Relaxed structures: amorphous SiO2/HfO2 with an oxide layer of 75% Th and 25% Zr

Each slab has the added oxide between SiO2 below and HfO2 above. Learned potentials melted, quenched and relaxed it. DFT then relaxed only its middle, for up to 12 steps.

A slab (Hf24O112Si24Th6Zr2), relaxed in r2SCAN:
168
Lattice="10.5 0 0 0 10.5 0 0 0 30" pbc="T T F"
O 3.967 4.629 5.382
O 3.258 1.998 5.618
O 1.226 3.705 5.674
O 4.621 7.228 5.715
Si 2.859 3.557 5.977
O 6.643 5.344 6.045
Si 5.016 5.669 6.129
O 9.648 1.973 6.446
O 9.304 4.615 6.425
O 6.356 9.007 6.38
O 3.869 9.921 6.434
O 8.404 7.239 6.483
Si 4.815 8.59 6.649
O 8.76 9.915 6.607
Si 10.417 3.417 6.656
Si 8.084 5.656 6.81
Si 3.644 0.997 6.864
Si 7.81 8.662 7.012
Si 8.967 0.831 7.395
O 5.014 1.647 7.453
O 2.965 3.715 7.589
O 4.716 5.544 7.707
O 2.458 1.23 8.007
O 7.546 1.38 7.953
O 0.539 3.223 8.175
O 4.599 8.04 8.179
O 8.011 5.58 8.439
O 2.336 6.853 8.363
Si 2.073 2.758 8.541
Si 6.07 1.26 8.6
Si 3.93 6.607 8.605
O 7.625 8.585 8.645
O 9.85 0.458 8.689
O 5.637 10.237 8.968
O 10.43 6.488 9.163
O 0.984 8.976 9.254
Si 1.242 7.396 9.426
Si 8.937 6.118 9.701
Si 6.525 9.136 9.753
Si 0.176 10.22 9.867
O 5.964 2.101 9.975
O 2.436 3.173 10.034
O 4.208 6.042 10.078
O 1.143 0.78 10.623
O 8.486 7.376 10.606
O 5.589 8.12 10.589
O 8.831 4.942 10.85
O 1.803 7.171 10.916
O 7.426 9.754 10.944
O 9.915 9.556 11.122
Si 5.094 6.746 11.231
Si 8.586 8.744 11.499
Si 5.827 2.451 11.571
Si 2.915 3.424 11.551
O 4.508 3.424 11.678
O 6.349 5.863 11.655
O 7.112 3.368 11.972
Si 7.597 4.887 11.959
O 2.27 4.847 12.096
Si 1.392 0.892 12.23
Si 2.445 6.513 12.235
O 2.243 2.268 12.446
O 4.012 6.905 12.434
O 5.775 1.255 12.629
O 2.257 10.102 12.773
O 8.508 8.307 13.011
O 0.089 1.061 13.148
O 8.217 5.397 13.365
O 1.473 6.856 13.453
Th 0.085 5.031 13.736
O 6.281 8.82 14.391
Si 2.573 9.839 14.351
Hf 7.737 7.232 14.515
O 3.559 0.619 14.739
Th 6.108 0.63 14.784
O 10.488 3.247 14.839
O 3.306 8.463 14.77
O 3.699 3.307 15.022
O 9.691 6.711 15.061
Zr 10.476 1.084 15.153
O 5.959 6.228 15.171
O 1.213 9.815 15.233
O 6.696 2.848 15.394
O 8.98 10.305 15.432
O 1.54 5.198 15.527
Si 3.318 1.929 15.77
Hf 4.993 8.008 15.78
O 1.755 1.801 16.182
Th 1.182 7.293 16.174
Th 4.857 4.574 16.462
O 7.656 7.799 16.503
O 5.144 9.751 16.627
O 4.561 1.757 16.799
O 9.653 2.17 16.798
O 7.155 0.747 16.877
Hf 0.838 3.695 16.889
O 3.87 6.683 16.924
Hf 7.759 2.693 17.022
Hf 8.502 9.63 17.269
O 10.307 5.387 17.37
O 7.35 4.671 17.504
O 2.779 3.765 17.674
Hf 8.556 6.323 17.914
O 9.703 8.071 17.911
Hf 5.479 0.495 18.326
O 1.57 7.734 18.275
O 6.995 9.525 18.562
O 6.631 2.388 18.696
O 9.702 0.002 18.814
O 0.303 3.113 18.841
O 4.76 4.862 18.924
O 3.81 9.169 18.943
O 7.035 6.791 19.189
O 3.711 1.397 19.299
Th 3.449 6.953 19.41
Hf 3.352 3.395 19.645
O 9.112 5.367 19.738
Zr 0.265 8.7 19.686
Hf 0.015 1.442 20.021
Th 6.806 4.333 20.019
O 2.049 5.063 20.041
Hf 6.885 8.553 20.249
O 1.371 10.402 20.194
Hf 0.185 4.435 20.443
O 5.547 10.346 20.384
Hf 3.5 10.311 20.506
O 9.069 2.765 20.724
O 8.899 8.309 20.669
O 1.651 2.61 20.77
O 5.109 3.164 20.784
O 5.17 7.674 20.793
O 1.802 7.894 20.763
O 0.02 1.14 22.352
O 3.524 1.14 22.357
O 7.021 1.142 22.355
O 0.022 6.389 22.352
O 3.524 6.391 22.355
O 7.017 6.391 22.357
O 0.024 3.665 22.547
O 3.525 3.667 22.548
O 7.019 3.668 22.549
O 0.022 8.917 22.547
O 3.525 8.917 22.548
O 7.02 8.919 22.547
Hf 1.774 2.551 22.835
Hf 5.272 2.55 22.839
Hf 8.771 2.552 22.837
Hf 1.772 7.803 22.834
Hf 5.272 7.8 22.838
Hf 8.771 7.803 22.836
Hf 0.023 5.137 23.936
Hf 3.524 5.137 23.939
Hf 7.021 5.136 23.941
Hf 0.023 10.39 23.936
Hf 3.525 10.386 23.939
Hf 7.023 10.388 23.939
O 1.768 1.183 24.309
O 5.276 1.181 24.315
O 8.774 1.181 24.311
O 1.769 6.431 24.305
O 5.272 6.43 24.313
O 8.774 6.428 24.306
O 1.775 3.989 24.362
O 5.271 3.987 24.37
O 8.772 3.987 24.363
O 1.775 9.241 24.36
O 5.273 9.238 24.366
O 8.771 9.239 24.362

A slab (Hf24O112Si24Th6Zr2), relaxed in r2SCAN:
168
Lattice="10.5 0 0 0 10.5 0 0 0 30" pbc="T T F"
O 2.502 4.258 5.18
O 5.231 5.897 5.403
O 10.445 3.09 5.599
Si 3.899 4.96 5.83
O 7.493 2.953 6.024
O 7.966 6.501 6.059
Si 1.437 3.488 6.193
O 4.702 3.563 6.158
Si 9.06 3.06 6.539
Si 6.396 6.218 6.546
O 0.376 6.528 6.572
O 3.147 6.063 6.803
O 2.119 2.193 6.858
Si 6.14 3.351 6.907
Si 9.309 6.097 6.942
O 9.16 4.525 7.184
O 5.918 7.503 7.402
O 6.425 4.864 7.484
Si 1.668 5.991 7.493
O 9.197 1.808 7.573
O 1.319 4.409 7.553
O 5.834 2.175 7.976
O 5.696 10.062 8.141
O 3.481 0.656 8.222
Si 2.323 1.757 8.41
O 9.209 6.753 8.39
Si 5.029 0.92 8.641
Si 6.169 8.598 8.562
O 7.749 8.847 8.753
O 0.892 1.212 8.932
O 1.892 6.64 8.972
Si 9.854 1.72 9.055
O 2.815 2.819 9.506
Si 8.667 7.767 9.515
O 9.822 3.159 9.836
O 5.464 7.989 9.872
O 9.219 0.674 10.106
O 5.271 1.06 10.229
O 9.761 8.654 10.253
Si 1.832 6.373 10.577
O 7.766 7 10.64
O 0.928 5.055 10.671
O 5.669 5.504 11.04
Si 6.184 7.029 10.976
Si 2.71 2.676 11.106
Si 0.001 3.84 11.147
Si 9.716 10.013 11.133
O 3.252 6.243 11.342
O 1.149 7.562 11.387
O 3.663 3.802 11.617
O 1.18 2.744 11.695
O 0.773 10.147 11.717
Si 4.966 1.13 11.807
O 3.295 1.329 11.826
Si 4.347 5.206 11.95
O 3.192 8.973 12.182
Si 1.576 8.807 12.303
O 9.563 4.252 12.354
O 5.697 7.72 12.358
O 8.734 9.991 12.409
O 5.762 2.294 12.539
O 5.373 10.272 12.587
Si 4.65 8.848 12.854
O 4.71 5.072 13.503
O 1.119 8.629 13.813
O 9.605 1.99 13.996
Th 1.503 1.662 14.094
Zr 5.471 3.31 14.235
Zr 9.21 4.008 14.339
O 7.286 4.065 14.325
O 4.505 8.554 14.432
Th 8.386 0.172 14.484
O 3.609 2.389 14.592
O 0.861 4.155 14.832
O 2.667 0.073 15.12
O 6.715 1.437 15.204
O 6.901 7.517 15.177
O 10.407 0.017 15.483
O 8.974 5.649 15.673
Si 5.403 8.028 15.677
O 1.59 6.616 15.82
Si 1.63 5.014 16.017
Th 1.619 8.824 15.953
Si 7.821 6.657 16.23
O 3.16 4.478 16.271
O 1.444 2.068 16.361
O 4.516 6.896 16.389
O 5.45 3.307 16.547
O 8.936 2.944 16.585
O 5.661 9.213 16.712
Th 3.618 1.587 16.807
Hf 10.317 1.429 17.244
Hf 7.008 1.983 17.166
O 6.85 5.719 17.175
O 8.708 7.619 17.195
O 8.415 0.447 17.256
Hf 4.741 5.162 17.261
O 0.94 4.727 17.497
O 3.104 9.908 17.69
O 5.574 0.913 18.055
Th 9.109 4.712 18.112
O 0.565 10.277 18.125
Hf 5.048 9.438 18.643
O 7.284 3.231 18.802
Th 8.977 9.201 18.84
O 0.035 2.645 18.914
O 3.068 2.588 18.896
O 3.685 5.257 18.949
O 0.502 8.011 19.168
O 3.662 7.994 19.206
O 6.784 8.503 19.264
Hf 1.852 4.271 19.388
Hf 2.054 9.474 19.53
O 10.483 5.192 19.811
O 7.906 5.544 19.962
O 4.003 10.481 20.089
O 9.18 0.357 20.261
O 1.588 0.587 20.628
Hf 3.458 1.757 20.735
Hf 6.932 3.852 20.656
Hf 3.839 6.676 20.727
Hf 10.363 1.773 20.771
O 5.59 5.582 20.833
Hf 0.356 6.88 20.817
Hf 6.982 7.15 20.801
O 2.08 5.703 20.872
O 8.919 7.914 21.076
O 5.201 2.87 21.162
O 1.783 3.061 21.161
O 8.76 3.105 21.264
O 5.256 8.113 21.328
O 1.904 8.246 21.26
O 0.055 1.737 22.893
O 3.552 1.737 22.893
O 7.054 1.74 22.892
O 0.056 6.988 22.895
O 3.553 6.988 22.896
O 7.057 6.989 22.895
O 0.06 4.265 23.09
O 3.559 4.264 23.089
O 7.059 4.266 23.087
O 0.058 9.513 23.089
O 3.558 9.513 23.089
O 7.058 9.515 23.086
Hf 1.808 3.149 23.379
Hf 5.309 3.151 23.377
Hf 8.809 3.151 23.377
Hf 1.808 8.4 23.381
Hf 5.308 8.401 23.378
Hf 8.808 8.401 23.379
Hf 0.059 0.486 24.477
Hf 3.559 0.486 24.477
Hf 7.059 0.487 24.476
Hf 0.06 5.736 24.479
Hf 3.561 5.734 24.479
Hf 7.06 5.735 24.478
O 5.306 1.78 24.848
O 8.806 1.78 24.848
O 1.805 1.779 24.852
O 1.811 4.588 24.904
O 5.311 4.589 24.903
O 8.81 4.589 24.903
O 1.805 7.029 24.854
O 5.306 7.03 24.851
O 8.808 7.03 24.852
O 1.809 9.838 24.903
O 5.31 9.839 24.902
O 8.808 9.839 24.903

A slab (Hf24O112Si24Th6Zr2), relaxed in r2SCAN:
168
Lattice="10.5 0 0 0 10.5 0 0 0 30" pbc="T T F"
O 4.016 4.548 5.484
O 1.372 5.433 5.604
O 9.2 5.596 5.556
O 5.059 8.904 5.565
O 6.581 5.103 5.69
O 3.246 7.139 5.664
O 7.426 7.683 5.729
O 5.934 2.507 5.848
O 7.062 10.428 5.802
O 2.529 9.743 5.942
O 8.515 2.015 5.951
O 0.161 3.307 6.124
Si 2.9 5.617 6.072
Si 7.759 6.128 6.138
Si 5.436 4.038 6.156
Si 3.629 8.592 6.236
Si 6.535 8.962 6.231
O 0.315 0.647 6.254
Si 0.003 4.905 6.277
Si 7.073 1.446 6.382
Si 9.963 1.967 6.654
Si 1.467 10.311 7.027
O 2.956 5.472 7.697
O 7.894 6.068 7.75
O 0.84 8.974 7.746
O 5.168 4.098 7.771
O 10.377 5.223 7.876
O 3.792 8.636 7.872
O 6.391 8.9 7.87
O 7.075 1.338 8
O 2.117 0.875 8.101
O 5.305 6.587 8.23
O 9.82 1.981 8.274
Si 4.356 5.309 8.495
O 4.625 1.343 8.58
Si 5.158 8.145 8.613
Si 9.157 5.873 8.729
O 8.968 10.03 8.66
Si 8.493 1.106 8.825
Si 10.153 8.929 8.896
Si 3.24 1.225 9.141
O 9.627 7.418 9.118
O 8.723 4.964 9.947
O 4.247 4.9 10.082
O 5.251 8.484 10.198
O 8.215 1.598 10.335
O 0.34 9.437 10.272
O 2.674 1.528 10.597
O 2.856 9.077 10.93
O 0.168 2.11 11.184
O 1.828 5.198 11.243
Si 3.397 5.347 11.444
Si 4.216 8.386 11.454
Si 1.344 9.152 11.497
Th 7.149 4.915 11.578
O 3.916 6.848 11.646
Si 9.109 1.944 11.665
Si 1.547 1.536 11.77
O 8.657 6.364 12.107
O 8.704 3.417 12.236
O 1.314 0.035 12.372
O 0.738 7.964 12.386
Th 0.073 5.489 12.603
O 8.953 0.699 12.663
O 4.024 4.681 12.8
O 2.088 2.514 12.906
O 4.675 8.94 12.893
Th 9.199 9.15 13.473
O 6.734 5.046 13.605
O 7.077 8.235 13.569
O 2.151 6.025 14.063
Si 5.745 8.981 14.134
Si 3.505 5.107 14.34
O 9.818 6.859 14.367
Si 1.894 2.721 14.511
O 0.493 3.664 14.515
O 5.715 0.005 14.687
O 3.074 3.696 15.023
O 0.303 9.273 15.134
O 2.013 1.311 15.234
Th 7.434 6.165 15.342
O 4.523 5.775 15.406
Hf 1.063 7.259 15.418
O 8.212 9.911 15.371
O 5.652 8.274 15.668
O 8.866 4.51 15.886
Si 10.442 4.228 16.031
O 2.902 8.094 15.951
O 0.723 5.598 16.392
Zr 6.321 10.155 16.58
Th 2.323 10.167 16.662
O 8.381 7.701 16.783
Hf 9.514 9.547 16.856
O 0.556 3.073 16.951
O 0.632 8.168 17.256
O 0.369 0.456 17.439
O 4.645 0.634 17.378
Th 4.314 6.886 17.467
O 7.846 0.548 17.618
O 6.468 6.095 17.582
O 6.144 8.706 18.435
O 2.414 6 18.544
Hf 0.775 2.204 18.693
O 2.708 3.243 18.679
Hf 7.84 7.188 18.697
O 2.827 8.613 18.651
O 9.412 3.385 18.802
O 9.242 8.839 18.801
O 6.087 2.85 18.863
O 9.665 6.237 18.889
Hf 4.211 1.907 18.986
Hf 0.93 7.241 19.035
O 2.35 0.773 19.09
Zr 8.004 1.954 19.117
O 9.897 1.071 19.774
O 4.547 5.534 19.802
O 7.618 5.612 20.118
Hf 2.638 4.645 20.167
O 4.567 0.383 20.256
Hf 6.052 4.362 20.315
Hf 9.594 4.703 20.297
Hf 6.028 9.464 20.332
Hf 2.807 9.674 20.301
O 7.517 0.376 20.366
Hf 9.325 9.844 20.436
O 0.867 3.246 20.61
O 0.923 5.788 20.597
O 0.855 8.73 20.618
O 4.269 3.135 20.787
O 7.85 3.162 20.848
O 7.741 8.305 20.768
O 4.34 8.398 20.848
O 2.571 4.327 22.433
O 6.073 4.328 22.433
O 9.571 4.327 22.432
O 2.57 9.579 22.445
O 6.072 9.578 22.442
O 9.569 9.578 22.448
O 2.571 1.798 22.632
O 6.068 1.799 22.633
O 9.569 1.8 22.634
O 2.571 7.053 22.637
O 6.069 7.051 22.636
O 9.57 7.052 22.637
Hf 0.821 2.913 22.914
Hf 4.32 2.912 22.916
Hf 7.819 2.914 22.915
Hf 0.821 8.166 22.929
Hf 4.321 8.165 22.927
Hf 7.82 8.166 22.928
Hf 2.57 0.329 24.027
Hf 6.069 0.327 24.026
Hf 9.569 0.331 24.028
Hf 2.57 5.574 24.019
Hf 6.069 5.574 24.019
Hf 9.569 5.573 24.019
O 0.82 1.475 24.444
O 4.318 1.473 24.447
O 7.818 1.475 24.445
O 0.82 4.278 24.389
O 4.321 4.278 24.39
O 7.822 4.279 24.389
O 0.82 6.719 24.448
O 4.319 6.719 24.449
O 7.818 6.719 24.448
O 0.821 9.533 24.404
O 4.324 9.531 24.401
O 7.818 9.532 24.404

A slab (Hf24O112Si24Th6Zr2), relaxed in r2SCAN:
168
Lattice="10.5 0 0 0 10.5 0 0 0 30" pbc="T T F"
O 6.726 3.791 5.338
O 4.233 2.712 5.407
O 1.91 1.123 5.797
O 9.252 4.657 5.834
Si 5.255 3.833 6.023
O 4.84 5.424 6.001
O 0.233 6.815 6.151
O 0.331 9.541 6.173
Si 3.357 1.663 6.324
Si 7.985 3.82 6.365
O 4.16 0.255 6.551
O 8.543 8.26 6.626
O 8.288 2.269 6.684
Si 10.364 5.351 6.789
Si 10.164 8.204 6.786
Si 1.011 0.326 6.898
O 1.026 4.237 6.932
O 6.202 9.382 7.025
O 4.175 7.852 7.157
Si 4.406 6.244 7.367
Si 4.647 9.438 7.404
O 10.489 1.35 7.604
O 2.946 2.609 7.605
O 5.408 3.419 7.619
Si 7.622 9.087 7.679
O 7.623 4.59 7.756
O 3.037 5.492 7.758
Si 8.918 1.454 7.922
Si 2.288 4.052 7.933
O 8.337 10.475 8.016
O 1.908 10.267 8.123
O 9.9 5.67 8.321
O 10.433 8.205 8.4
Si 6.268 4.406 8.609
O 5.475 5.844 8.576
O 4.267 9.809 8.946
O 7.386 8.302 9.064
O 8.599 2.178 9.32
Si 10.288 6.881 9.327
O 1.978 4.034 9.525
Si 2.762 10.15 9.492
O 6.508 3.639 10.024
O 1.199 6.55 10.04
O 2.735 1.076 10.266
O 2.134 9.058 10.49
Si 7.673 2.605 10.552
O 9.333 7.41 10.562
Si 7.708 7.857 10.585
Si 1.648 5.117 10.668
O 0.399 2.067 11.134
O 6.964 6.602 11.237
O 7.205 1.248 11.285
O 0.335 4.673 11.471
O 7.432 9.144 11.511
Si 1.878 1.509 11.568
O 8.593 3.447 11.576
O 2.851 5.41 11.708
Si 10.178 3.279 11.942
Si 7.729 0.044 12.269
Th 0.933 8.805 12.311
O 2.631 2.675 12.367
O 1.683 0.279 12.586
O 9.324 10.408 12.677
Si 2.654 5.695 13.305
Th 6.786 5.875 13.363
O 10.323 3.127 13.517
O 1.397 6.697 13.524
O 7.075 0.295 13.728
O 4.067 6.434 13.718
Si 2.988 2.803 13.961
O 8.927 5.718 14.012
O 3.231 8.979 13.984
O 4.552 2.474 14.094
O 5.926 8.067 14.063
O 7.04 3.812 14.241
O 2.598 4.383 14.231
Si 4.353 7.913 14.388
O 0.465 9.161 14.484
Zr 9.095 10.406 14.849
O 2.162 1.825 14.941
Zr 9.026 3.746 14.894
O 8.554 8.403 14.882
O 8.592 1.875 15.308
Th 6.167 1.83 15.415
Th 10.293 6.903 15.453
O 6.582 6.057 15.69
Th 2.198 10.29 15.682
O 4.391 7.84 16.044
O 7.523 10.4 16.34
O 4.469 0.498 16.443
O 10.138 4.599 16.369
Th 6.834 8.362 16.369
O 10.432 0.22 16.471
O 5.103 3.927 16.584
O 1.669 7.578 16.575
Si 6.389 4.897 16.789
O 7.74 4.014 16.997
O 8.759 7.235 17.188
Hf 3.238 7.465 17.666
O 2.841 9.55 18.002
O 2.966 5.49 18.157
O 5.906 5.723 18.151
O 3.067 2.196 18.298
O 0.363 2.324 18.301
Hf 9.565 3.922 18.314
Hf 9.781 0.469 18.355
O 5.624 2.177 18.416
O 5.504 9.121 18.363
Hf 4.37 0.452 18.487
Hf 4.157 3.835 18.526
O 0.346 9.162 18.543
O 0.004 5.769 18.677
O 8.428 1.888 18.843
Hf 9.569 7.665 18.951
O 8.354 9.525 18.966
O 8.008 4.258 19.701
O 2.699 7.503 19.68
Hf 1.673 2.242 19.902
Hf 6.881 2.394 19.914
Hf 1.621 5.651 19.92
Hf 1.771 9.303 19.949
Hf 6.678 5.752 20.021
Hf 6.678 9.043 19.979
O 2.965 0.46 20.132
O 2.814 3.958 20.143
O 7.966 7.283 20.057
O 0.318 0.524 20.299
O 5.862 0.457 20.328
O 5.475 3.99 20.327
O 0.292 3.896 20.367
O 5.494 7.414 20.487
O 0.368 7.476 20.53
O 1.48 2.212 22.075
O 6.729 2.214 22.074
O 1.477 5.702 22.076
O 6.729 5.704 22.076
O 1.476 9.203 22.072
O 6.725 9.208 22.07
O 4.202 2.204 22.274
O 9.45 2.206 22.268
O 4.2 5.702 22.275
O 9.45 5.705 22.272
O 4.197 9.2 22.268
O 9.449 9.206 22.262
Hf 0.063 0.456 22.554
Hf 5.311 0.452 22.556
Hf 0.066 3.955 22.558
Hf 5.316 3.954 22.562
Hf 0.062 7.455 22.555
Hf 5.311 7.452 22.558
Hf 2.727 2.202 23.662
Hf 7.978 2.204 23.658
Hf 2.726 5.699 23.663
Hf 7.978 5.705 23.661
Hf 2.725 9.198 23.659
Hf 7.977 9.204 23.654
O 1.429 0.456 24.028
O 6.68 0.458 24.027
O 1.433 3.954 24.036
O 6.683 3.957 24.037
O 1.429 7.452 24.031
O 6.681 7.459 24.029
O 3.87 0.447 24.081
O 9.122 0.452 24.079
O 3.875 3.95 24.088
O 9.125 3.953 24.082
O 3.87 7.452 24.086
O 9.122 7.458 24.08

A slab (Hf24O112Si24Th6Zr2), relaxed in r2SCAN:
168
Lattice="10.5 0 0 0 10.5 0 0 0 30" pbc="T T F"
O 2.177 1.953 5.24
O 4.917 3.121 5.502
O 10.025 1.533 5.658
O 7.594 2.522 5.754
O 1.139 9.95 5.76
O 7.888 10.375 5.887
Si 1.027 1.058 6.018
Si 3.613 2.255 6.013
O 4.228 0.771 6.187
Si 8.544 1.323 6.303
Si 6.32 3.353 6.339
O 6.665 4.953 6.346
O 7.317 7.693 6.284
O 0.892 7.412 6.499
O 9.104 5.886 6.62
O 3.289 8.769 6.638
O 0.946 4.78 6.841
Si 1.653 8.799 6.807
Si 7.544 6.204 6.927
Si 7.343 9.203 6.887
Si 0.102 6.146 7.149
Si 4.272 9.977 7.157
O 3.107 3.1 7.313
O 5.803 9.532 7.279
O 1.308 1.248 7.624
O 6.145 2.661 7.817
Si 2.081 4.221 7.848
O 8.712 1.345 7.947
O 3.034 5.487 8.204
O 8.376 9.32 8.167
O 1.35 9.315 8.349
O 3.615 0.023 8.542
O 7.179 6.339 8.506
Si 2.012 0.276 8.735
O 10.498 6.438 8.728
Si 8.544 0.18 9.071
O 1.318 3.733 9.192
Si 6.015 3.013 9.425
O 5.597 4.558 9.513
O 4.846 6.976 9.478
Si 3.446 6.182 9.607
Si 6.171 6.077 9.711
O 2.29 7.289 9.872
O 9.825 0.036 9.99
O 7.207 0.318 9.986
O 5.096 1.835 10.103
Si 0.749 6.908 10.1
O 1.845 0.845 10.195
O 7.251 2.994 10.496
O 9.503 3.864 10.503
Si 0.595 4.008 10.592
O 3.438 5.146 10.849
Si 5.896 0.636 10.893
O 0.141 8.161 10.891
O 0.785 5.575 11.107
O 6.893 6.421 11.108
O 5.039 9.794 11.239
Si 10.055 9.6 11.297
Si 8.377 3.404 11.564
Si 1.497 1.304 11.692
O 1.064 2.883 11.653
O 8.713 9.332 12.089
O 0.449 0.131 12.23
O 3.92 7.662 12.283
O 6.254 1.129 12.421
O 2.768 1.279 12.625
O 8.787 2.259 12.639
Si 4.848 8.91 12.612
O 8.111 4.563 12.727
Th 3.161 5.755 12.935
Zr 7.22 6.54 13.053
O 6.309 8.423 13.265
O 5.543 5.407 13.482
Th 8.078 0.205 13.645
O 9.178 6.943 13.656
O 4.269 9.686 13.914
Th 4.412 1.491 13.979
O 3.458 3.928 14.26
Hf 8.872 3.655 14.504
O 1.296 6.145 14.485
O 0.268 3.294 14.567
Si 10.24 6.647 14.835
O 6.255 0.374 15.092
O 8.445 1.842 15.237
O 3.853 6.623 15.282
Hf 5.301 4.895 15.445
O 8.199 9.144 15.443
O 5.345 2.83 15.508
O 6.6 6.697 15.57
O 9.521 5.429 15.671
O 2.82 1.293 15.779
O 7.294 4.221 15.786
Th 1.906 3.566 15.907
O 0.197 7.867 15.854
Th 5.747 8.795 15.902
Zr 2.256 7.148 16.324
O 2.942 9.113 16.32
O 0.641 0.055 16.538
Hf 6.849 1.927 16.552
Si 2.259 0.045 16.654
Hf 9.445 9.555 16.922
O 3.873 4.502 17.031
O 1.384 5.478 17.304
O 7.926 0.284 17.506
Th 7.98 5.995 17.477
O 5.282 0.838 17.566
O 1.019 2.869 17.909
O 7.81 2.811 18.027
O 6.423 8.03 17.992
O 3.296 7.093 18.174
O 9.34 8.024 18.196
O 2.541 0.28 18.281
O 6.067 5.247 18.334
Hf 4.27 5.278 18.823
O 9.453 5.235 18.938
Hf 0.701 4.644 18.986
O 9.949 0.034 19.072
Hf 4.436 0.962 19.294
Hf 1.02 1.347 19.267
Hf 8.183 1.337 19.265
O 2.926 2.454 19.611
O 9.873 2.551 19.746
O 6.203 1.913 19.827
Hf 2.824 8.055 19.942
O 4.474 9.48 19.937
Hf 6.321 8.294 19.964
O 1.654 6.184 20.13
Hf 9.525 8.631 20.079
O 1.078 8.88 20.101
O 7.744 9.696 20.163
O 4.624 6.784 20.279
O 7.98 7.024 20.268
O 4.528 4.228 20.838
O 1.012 4.036 21.112
O 7.996 4.137 21.172
O 1.181 1.474 21.332
O 8.111 1.665 21.438
O 4.445 1.659 21.454
Hf 6.299 3.045 21.538
Hf 2.835 3.074 21.593
Hf 9.687 3.152 21.676
O 2.793 7.544 21.982
O 6.295 7.543 21.977
O 9.807 7.54 21.981
Hf 1.065 6.007 22.181
Hf 4.565 6.01 22.179
Hf 8.07 6.008 22.179
O 6.303 10.116 22.647
O 2.814 5.021 22.678
O 6.315 5.024 22.676
O 9.814 5.017 22.686
O 2.798 10.115 22.659
O 9.798 10.111 22.662
Hf 1.044 0.713 23.206
Hf 4.545 0.716 23.196
Hf 8.046 0.715 23.207
O 9.805 2.047 23.379
O 2.804 2.051 23.361
O 6.302 2.051 23.363
Hf 2.801 8.447 23.788
Hf 9.804 8.443 23.789
Hf 6.302 8.452 23.782
O 1.055 7.192 23.926
O 4.554 7.196 23.92
O 8.055 7.198 23.917
O 1.05 9.633 24.508
O 4.557 9.638 24.499
O 8.044 9.636 24.508
